Relaxed structures from a DFT study of interstitial H near the interface of amorphous Al2O3 on amorphous InGaZnO4

They can include metastable forms and reference structures, such as a clean host or a free molecule. Learned potentials proposed many of the starting structures, and made any amorphous part.

A periodic cell (Al104Ga40HIn40O316Zn40, charge +1), relaxed in HSE06:
541
Lattice="11 11 0 -11 11 0 0 0 25.6374" pbc="T T T"
O 7.579 9.442 0.21
O -3.426 9.456 0.214
O 0.257 9.898 0.225
O 0.278 20.883 0.219
Ga -2.689 3.761 0.292
Ga -2.695 14.761 0.301
In 2.587 3.923 0.482
In 2.591 14.938 0.482
O 5.69 7.182 0.635
Zn -4.078 11.226 0.623
Zn 6.94 11.223 0.615
Zn 3.537 11.528 0.648
O -5.297 7.192 0.665
Zn -7.451 11.526 0.669
In 3.566 7.493 1.046
In -1.596 9.051 1.033
In -1.589 20.037 1.034
O -1.993 5.312 1.099
In -7.425 7.497 1.072
O 1.384 7.697 1.105
O -5.168 14.216 1.145
Ga -5.316 16.3 1.06
O -2.031 16.334 1.101
Ga 5.689 16.298 1.064
O 1.389 18.687 1.134
In -0.028 6.112 1.186
O 5.825 14.209 1.153
In -0.05 17.118 1.164
O 3.831 5.377 1.274
O 3.837 16.382 1.284
O -1.932 2.656 1.577
Zn -0.029 2.857 1.586
O -7.647 9.773 1.557
O 3.332 9.799 1.574
O -7.919 13.2 1.649
O 3.065 13.188 1.63
O -1.908 13.68 1.598
Zn 0.005 13.88 1.613
O 0.411 0.937 1.692
O 0.399 11.949 1.718
Zn -9.529 9.625 1.821
Zn 1.455 9.622 1.808
O 0.942 4.391 2.212
O 0.92 15.475 2.201
O -5.176 11.264 2.307
O 5.831 11.26 2.299
O 8.813 10.551 2.417
O -1.35 7.532 2.518
O -2.184 10.552 2.472
Ga -5.228 13.085 2.517
Ga 5.801 13.087 2.538
O -1.306 18.542 2.562
O -4.621 5.535 2.852
O -4.635 16.55 2.856
Zn -2.539 5.782 2.962
Ga 10.38 11.257 3.029
Zn -2.548 16.811 2.96
O -6.72 7.68 3.099
O 4.262 7.662 3.059
Ga -0.614 11.271 3.07
In -6.704 9.849 3.428
Ga -8.143 13.027 3.445
Ga 2.854 12.987 3.428
Zn -2.153 2.839 3.485
O 0.415 9.701 3.485
In 4.228 9.829 3.462
Zn -2.144 13.843 3.498
O 0.447 20.735 3.511
O 1.048 6.67 3.655
O 7.156 13.024 3.791
O -3.86 13.054 3.771
O 1.068 17.705 3.801
Ga -0.246 7.949 3.941
O 4.609 13.631 3.874
O -6.38 13.662 3.872
Ga 1.335 4.83 3.979
In 7.333 10.848 4.011
Zn 5.008 15.642 3.99
Zn -6.035 15.666 3.968
Ga 1.366 15.847 3.982
Ga -0.21 19.012 3.996
In -3.583 10.874 4.104
O -8.042 11.333 4.053
O 2.905 11.321 4.149
O -1.641 4.516 4.228
In -4.947 7.294 4.24
Zn 2.862 7.059 4.253
In 5.999 7.293 4.26
O 1.645 13.97 4.346
O -1.702 15.521 4.267
Zn 2.89 18.113 4.324
O -0.864 1.454 4.384
O 5.986 9.347 4.391
O -4.953 9.363 4.393
O 1.689 2.938 4.522
O -0.903 12.418 4.477
O 3.187 5.13 4.574
O 3.223 16.153 4.588
O -3.091 6.802 4.986
Zn 1.599 10.142 5.041
O -3.102 17.877 4.967
O 2.946 8.777 5.117
Zn -9.333 10.334 5.058
O -8.067 8.863 5.156
O 8.71 9.988 5.359
Ga -5.116 13.394 5.393
O -2.262 9.999 5.511
Ga 5.756 13.358 5.472
O -4.819 15.206 5.51
O 6.207 15.159 5.518
O -0.355 8.076 5.735
Zn 0.162 13.893 5.672
Zn -0.043 3.087 5.761
O -0.337 19.143 5.829
O 0.838 4.901 5.865
O 6.637 11.828 5.913
O -4.195 11.932 5.949
O 0.863 15.837 5.895
In -2.763 15.987 5.948
In -2.716 4.847 5.967
O -5.924 6.818 6.074
O 5.072 6.808 6.114
In 2.684 3.825 6.33
In 9.555 11.605 6.265
In 2.824 15.008 6.389
In -2.341 8.126 6.527
In -1.231 11.486 6.467
H -6.869 12.097 6.502
O -6.753 13.073 6.503
In -2.376 19.205 6.522
O -1.731 2.719 6.645
O 4.201 13.303 6.588
Zn 0.303 6.526 6.74
O 0.818 10.704 6.73
O -10.388 10.753 6.656
Zn 0.252 17.446 6.703
In 3.873 8.263 6.91
In -7.011 8.352 6.853
Zn 2.795 11.915 7.085
O -1.215 13.546 7.055
O -6.527 10.401 7.16
O 1.548 13.493 7.185
O 4.178 10.365 7.261
O -1.634 17.288 7.342
O 1.186 2.664 7.407
Zn -5.352 5.409 7.357
O -1.582 6.24 7.353
Zn -5.395 16.328 7.353
O 1.747 7.677 7.624
In -4.46 10.766 7.622
In 6.397 10.798 7.648
O 1.705 18.586 7.566
Ga 0.7 20.146 7.654
O 4.007 4.268 7.819
O -3.627 4.478 7.841
O -3.885 8.74 7.807
O 7.083 8.806 7.784
O -3.563 15.388 7.779
Ga 0.84 9.295 7.942
O 4.032 15.475 8.024
O 8.534 11.446 8.091
Zn -9.392 11.866 8.055
O -2.477 11.383 8.182
In 8.091 13.572 8.443
In -2.877 13.524 8.51
Ga -6.541 13.62 8.57
Ga 4.464 13.68 8.556
O -0.873 20.034 8.638
O -0.817 9.042 8.715
O -4.87 12.827 8.661
O 6.131 12.844 8.663
In 0.266 13.976 8.797
Zn -2.473 5.549 9.001
O 4.225 8.307 9.002
O -6.874 8.389 8.954
O -9.034 9.947 8.965
Ga -7.053 10.317 8.958
Zn -2.44 16.479 9.002
O 3.386 12.134 9.101
O -7.653 12.17 9.112
O 5.895 6.08 9.236
Ga 3.924 10.204 9.154
In 0.317 3.133 9.307
O -5.105 6.178 9.273
O 2.023 9.758 9.35
Zn 2.289 18.514 9.452
O -1.6 3.759 9.616
Zn 2.299 7.601 9.587
In 6.317 8.11 9.613
In -4.768 8.186 9.627
O 0.029 12.086 9.612
O -1.538 14.774 9.63
O 0.261 1.041 9.653
O 5.745 10.337 9.742
O -5.279 10.345 9.764
In 9.54 10.916 9.864
In -1.556 10.897 10.023
O 1.667 14.902 9.999
O 1.882 4.049 10.11
Ga -0.998 18.896 10.138
Ga -0.971 7.887 10.201
Zn 1.741 11.495 10.162
O -2.661 18.042 10.214
O -2.632 7.036 10.261
Ga 4.714 16.25 10.3
Ga 4.778 5.296 10.443
O 0.553 6.936 10.441
O -6.41 14.45 10.355
O 4.527 14.408 10.369
O 0.519 17.932 10.373
Zn 6.246 12.132 10.546
Zn -4.794 12.161 10.564
O 8.196 12.409 10.557
O -2.867 12.463 10.594
Zn -9.077 11.007 10.66
O 3.257 17.418 10.709
O 3.285 6.451 10.797
Ga 2.864 14.039 11.179
Ga 2.999 3.038 11.262
O -1.177 20.392 11.28
O -1.228 9.352 11.36
In 1.139 16.306 11.582
In 1.362 5.433 11.693
O 2.223 12.426 11.735
In -1.797 13.82 11.748
In -1.889 2.776 11.81
O -7.956 9.727 11.775
O -8.837 12.519 11.781
O 3.384 9.364 11.887
O -5.53 5.845 12.022
Zn -3.406 6.269 11.981
Ga -6.734 7.307 12.01
Ga 4.261 7.552 12.016
O -5.309 8.522 11.974
O 5.906 8.517 11.969
Zn -3.399 17.275 11.997
O -0.085 3.741 12.101
O 5.51 5.961 12.062
O -5.772 12.239 12.205
O 5.34 12.193 12.219
O -0.039 14.66 12.267
O -2.877 4.51 12.429
Zn -6.167 10.362 12.376
O -2.856 15.51 12.4
Zn 4.981 10.336 12.455
O 2.837 15.303 12.488
O 2.935 4.279 12.584
O -0.858 12.066 12.803
O -0.829 1.173 12.87
Ga 0.963 12.267 13.063
Ga -1.209 19.961 13.079
Ga 0.985 1.37 13.167
O -2.787 7.812 13.19
Ga -1.225 8.941 13.158
O -2.691 18.777 13.191
Ga 2.271 9.098 13.357
Ga -8.776 9.192 13.359
O 0.526 19.305 13.437
Zn 4.418 4.951 13.504
O 3.273 7.33 13.527
O 0.531 8.257 13.461
Zn 4.363 15.774 13.464
O 3.257 18.512 13.462
O 0.545 16.627 13.611
O 0.594 5.606 13.677
Ga -5.063 13.026 13.679
Ga 5.984 12.991 13.703
Ga -4.394 8.485 13.755
Ga 6.704 8.452 13.775
O -3.21 13.164 13.753
O 7.833 13.192 13.792
Al -0.046 4.014 13.864
O 1.542 10.746 13.925
O -9.534 10.82 14.007
O -5.097 14.828 14.022
O 5.892 14.788 14.037
Al -3.253 4.078 14.097
O -4.838 10.228 14.053
O 6.261 10.201 14.097
Al -3.235 15.048 14.06
Al 0.071 14.994 14.062
O 1.04 13.538 14.332
O 1.018 2.722 14.367
O 9.467 9.935 14.577
Al 0.624 17.983 14.634
Al 0.634 6.974 14.702
O -1.513 9.929 14.651
O -1.533 3.907 14.844
In 9.321 12.046 14.838
In -1.697 12.06 14.794
O -1.554 14.787 14.841
O -3.561 5.607 15.041
O -3.513 16.582 15.038
O 3.124 9.228 15.11
O -7.928 9.271 15.122
O -5.289 7.648 15.226
O 5.763 7.618 15.227
Al -7.366 7.549 15.314
Al 3.66 7.514 15.348
O 4.129 16.729 15.289
O 4.159 5.716 15.392
O 5.343 12.449 15.389
O -5.707 12.473 15.366
O -0.816 7.233 15.641
O -0.803 18.236 15.611
Al 1.969 10.443 15.666
Al -9.074 10.468 15.731
Al -4.854 10.95 15.668
Al 6.202 10.931 15.702
O 1.979 17.78 15.689
Al -5.187 5.731 15.847
O 1.987 6.77 15.761
O 3.1 14.426 15.827
O 3.071 3.433 15.883
Al -5.138 16.7 15.851
Al -1.177 19.975 16.032
Al 1.383 2.578 16.137
Al -2.392 6.504 16.084
Al -1.162 8.975 16.129
Al 1.429 13.534 16.079
O 0.681 15.279 16.062
Al 2.454 16.066 16.072
Al -2.363 17.493 16.079
Al 2.491 5.075 16.157
O -3.21 11.327 16.206
O 7.843 11.298 16.248
O -8.778 12.049 16.335
O 2.272 12.012 16.308
O -0.477 1.911 16.403
O 0.699 4.299 16.442
O -2.822 8.261 16.382
O 8.196 8.256 16.371
O 0.497 9.654 16.374
Al -6.403 13.775 16.43
Al 4.613 13.77 16.417
O 0.424 20.691 16.412
O -0.452 12.874 16.455
Al -1.158 3.601 16.686
Al -1.17 14.568 16.66
O -5.494 9.772 16.803
O 5.543 9.755 16.811
O -5.232 15.103 16.785
O 5.737 15.134 16.778
Al 6.524 8.227 16.946
Al -4.497 8.251 16.943
O -2.103 5.142 17.203
O -2.907 13.798 17.24
O 8.057 13.8 17.218
O -2.063 16.134 17.198
O -7.067 7.68 17.282
O 3.974 7.684 17.305
O -4.361 6.425 17.362
O -4.318 17.402 17.365
Al -3.724 4.307 17.628
Al -3.699 15.303 17.632
O -8.307 10.181 17.683
O 2.743 10.174 17.692
Al -6.841 9.325 17.847
Al -3.108 12.145 17.768
Al 7.91 12.157 17.794
O 2.512 16.231 17.84
O 2.599 5.248 17.915
Al 4.205 9.326 17.862
O -6.707 12.94 17.938
O 4.31 12.948 17.932
O 1.55 13.589 18.05
O 1.515 2.56 18.137
Al 1.005 9.586 18.083
Al 2.649 12.066 18.143
Al 0.947 20.593 18.123
Al -8.38 12.077 18.17
Al 2.723 17.886 18.34
Al 2.76 6.91 18.368
O -0.741 3.495 18.537
Al 1.111 4.349 18.496
O -0.824 9.091 18.51
O -0.667 14.514 18.487
O 1.38 7.958 18.581
O -4.516 11.54 18.648
Al -0.108 12.788 18.622
Al 1.156 15.31 18.635
O 1.367 18.955 18.567
O -0.812 20.094 18.621
O -4.28 8.509 18.72
O 6.744 8.497 18.726
O 6.491 11.539 18.655
O -1.671 11.802 18.728
Al -0.112 1.817 18.761
O 0.077 5.766 18.844
O 0.873 11.208 18.819
O 9.332 11.825 18.776
O -10.146 11.207 18.888
O 0.122 16.749 18.9
Al -3.811 6.794 19.148
Al -1.559 5.053 19.223
Al -1.535 16.046 19.212
Al -3.79 17.785 19.155
O -3.555 4.749 19.331
O -2.077 6.844 19.34
Al -0.317 7.438 19.265
O -3.532 15.739 19.333
O -2.055 17.824 19.329
Al -0.308 18.437 19.293
Al -5.883 12.514 19.474
Al 5.123 12.513 19.477
O -6.47 9.353 19.628
O 4.559 9.355 19.639
Al -1.524 10.295 19.632
Al 9.485 10.316 19.684
Al -4.63 9.976 19.793
Al 6.384 9.971 19.804
O -7.658 11.887 19.89
O 3.348 11.887 19.879
O 3.459 17.739 19.941
O 3.475 6.775 19.974
O 1.825 4.293 20.311
O 1.883 15.243 20.336
O -5.056 6.396 20.358
O 5.957 6.389 20.355
O 0.452 12.918 20.429
O 0.432 1.906 20.526
O -3.007 10.172 20.494
O 7.992 10.187 20.52
O -5.012 13.804 20.453
O 5.987 13.806 20.458
Al -6.162 7.771 20.736
Al 0.967 11.202 20.705
Al 4.859 7.771 20.757
O 2.06 9.765 20.838
Al -10.037 11.188 20.769
Al -4.851 15.623 20.785
Al 6.149 15.629 20.792
O -1.231 4.715 20.946
O -8.937 9.751 20.868
Al -7.251 10.475 20.944
Al 3.751 10.467 20.945
O -5.432 11.357 20.877
O 5.571 11.358 20.886
O -1.228 15.699 20.94
Al 2.935 5.48 21.033
O 0.109 7.472 20.988
O 0.106 18.465 21.015
O -0.558 10.361 21.06
Al 2.951 16.475 21.054
O -0.571 21.372 21.123
O -4.812 8.798 21.446
Al 1.307 3.049 21.455
O 6.211 8.785 21.46
Al 1.298 13.999 21.464
O 4.36 4.569 21.617
O 4.376 15.575 21.638
Al 0.068 5.782 21.803
Al 1.664 8.176 21.759
Al -4.401 12.664 21.812
Al 6.601 12.664 21.816
Al 0.059 16.771 21.808
Al 1.66 19.159 21.782
O -7.388 8.224 22.011
O 3.621 8.284 22.005
O 1.836 6.303 22.15
Al -3.411 9.62 22.121
Al 7.596 9.62 22.143
O -2.737 13.344 22.248
O 8.262 13.347 22.247
O 1.826 17.268 22.153
O -3.815 4.856 22.305
O -3.817 15.85 22.299
Al -2.128 4.207 22.39
Al -2.13 15.198 22.387
O 0.985 11.474 22.516
O -8.318 13.454 22.481
O 2.686 13.455 22.492
O 0.462 4.011 22.639
O -9.999 11.425 22.578
O 0.439 14.971 22.63
O -7.135 10.936 22.748
O 3.857 10.942 22.748
Al -0.399 10.236 22.852
Al -6.864 14.364 22.895
Al 4.141 14.361 22.906
Al -0.398 21.217 22.899
O -1.946 9.075 22.973
O 9.053 9.064 23.003
O -4.014 11.102 22.996
O 6.989 11.104 23.008
O -1.212 5.941 23.08
O -5.394 13.399 23.114
O 5.606 13.392 23.121
O -1.217 16.925 23.083
O 0.758 8.858 23.261
Al -8.528 11.859 23.306
Al 2.454 11.851 23.291
O 0.753 19.82 23.283
O -5.962 6.442 23.631
O 5.033 6.455 23.586
Al -6.856 7.901 23.637
Al 4.141 7.917 23.625
Al -4.414 5.757 23.714
Al -1.719 7.462 23.749
Al -5.653 10.825 23.717
Al 5.343 10.832 23.715
Al -4.425 16.755 23.702
Al -1.719 18.446 23.758
Al -2.297 12.725 23.863
Al 8.703 12.723 23.86
O -1.68 3.543 24.193
O -3.415 7.164 24.186
O -5.643 9.123 24.241
O 5.358 9.129 24.238
O -1.011 11.524 24.169
O 9.983 11.519 24.189
O -1.687 14.541 24.203
O -3.418 18.151 24.184
Al 0.106 3.931 24.323
Al 0.102 14.917 24.322
O -6.945 14.466 24.662
O 4.06 14.468 24.672
O 2.821 8.041 24.753
O 2.827 19.023 24.768
O 2.13 11.518 24.946
Al 1.031 8.382 24.994
O -8.841 11.533 24.965
Al -5.287 13.641 24.998
Al 5.709 13.626 25.009
Al 1.045 19.366 25.014
O -4.289 4.621 25.113
O -4.304 15.612 25.096
O -0.733 7.65 25.215
Al -4.451 8.209 25.187
Al 6.549 8.207 25.177
O -5.806 11.806 25.205
O 5.189 11.8 25.208
O -3.498 12.953 25.168
O 7.496 12.952 25.158
O 0.996 16.11 25.231
O -0.734 18.631 25.23
O 0.582 2.555 25.309
O 0.998 5.113 25.25
O 0.573 13.554 25.327
Al 0.443 0.721 25.471
Al 0.427 11.727 25.482
